Relaxed structures: TiAl3

The outermost plane of Al on both faces of a (111) film of TiAl3 was replaced by Co, Ir or Pt. The film has 20 atoms in its cell. They relaxed, at the in-plane lattice that an earlier step gave it.

A (111) film of TiAl3, about 11 Å thick, relaxed in PBEsol:
20
Lattice="5.5838 0 0 -2.7919 4.8357 0 0 0 22.1185" pbc="T T F"
Al 0 1.619 6.313
Al -1.39 4.026 6.313
Al 1.39 4.026 6.313
Ti 2.792 1.612 6.649
Al 1.378 0.796 8.745
Al 4.206 0.796 8.745
Al 2.792 3.244 8.745
Ti 0 3.224 8.841
Ti 0 0 11.059
Al 2.792 0 11.059
Al -1.396 2.418 11.059
Al 1.396 2.418 11.059
Ti 2.792 1.612 13.278
Al 0 1.591 13.374
Al -1.414 4.04 13.374
Al 1.414 4.04 13.374
Ti 0 3.224 15.469
Al 1.402 0.81 15.806
Al 4.182 0.81 15.806
Al 2.792 3.217 15.806

A (111) film of TiAl3, about 11 Å thick, with Co for the outermost Al, relaxed in PBEsol:
20
Lattice="5.5838 0 0 -2.7919 4.8357 0 0 0 22.4944" pbc="T T F"
Ti 2.792 1.612 6.767
Co 0 1.762 7.111
Co -1.266 3.955 7.111
Co 1.266 3.955 7.111
Al 1.363 0.787 8.892
Al 4.221 0.787 8.892
Ti 0 3.224 8.944
Al 2.792 3.262 8.892
Ti 0 0 11.247
Al 2.792 0 11.247
Al -1.396 2.418 11.247
Al 1.396 2.418 11.247
Al 0 1.573 13.603
Ti 2.792 1.612 13.551
Al -1.429 4.049 13.603
Al 1.429 4.049 13.603
Co 1.526 0.881 15.384
Co 4.058 0.881 15.384
Co 2.792 3.074 15.384
Ti 0 3.224 15.727

A (111) film of TiAl3, about 11 Å thick, with Ir for the outermost Al, relaxed in PBEsol:
20
Lattice="5.5838 0 0 -2.7919 4.8357 0 0 0 22.4944" pbc="T T F"
Ti 2.792 1.612 6.625
Ir 0 1.645 6.983
Ir -1.367 4.013 6.983
Ir 1.367 4.013 6.983
Al 1.389 0.802 8.913
Al 4.195 0.802 8.913
Al 2.792 3.232 8.913
Ti 0 3.224 9.018
Ti 0 0 11.247
Al 2.792 0 11.247
Al -1.396 2.418 11.247
Al 1.396 2.418 11.247
Ti 2.792 1.612 13.476
Al 0 1.603 13.582
Al -1.403 4.034 13.582
Al 1.403 4.034 13.582
Ir 1.425 0.823 15.512
Ir 4.159 0.823 15.512
Ir 2.792 3.19 15.512
Ti 0 3.224 15.869

A (111) film of TiAl3, about 11 Å thick, with Pt for the outermost Al, relaxed in PBEsol:
20
Lattice="5.5838 0 0 -2.7919 4.8357 0 0 0 22.4944" pbc="T T F"
Ti 2.792 1.612 6.646
Pt 0 1.63 6.928
Pt -1.38 4.021 6.928
Pt 1.38 4.021 6.928
Al 1.414 0.816 8.93
Al 4.17 0.816 8.93
Al 2.792 3.203 8.93
Ti 0 3.224 9.077
Ti 0 0 11.247
Al 2.792 0 11.247
Al -1.396 2.418 11.247
Al 1.396 2.418 11.247
Ti 2.792 1.612 13.417
Al 0 1.632 13.564
Al -1.378 4.02 13.564
Al 1.378 4.02 13.564
Pt 1.412 0.815 15.567
Pt 4.172 0.815 15.567
Pt 2.792 3.206 15.567
Ti 0 3.224 15.849
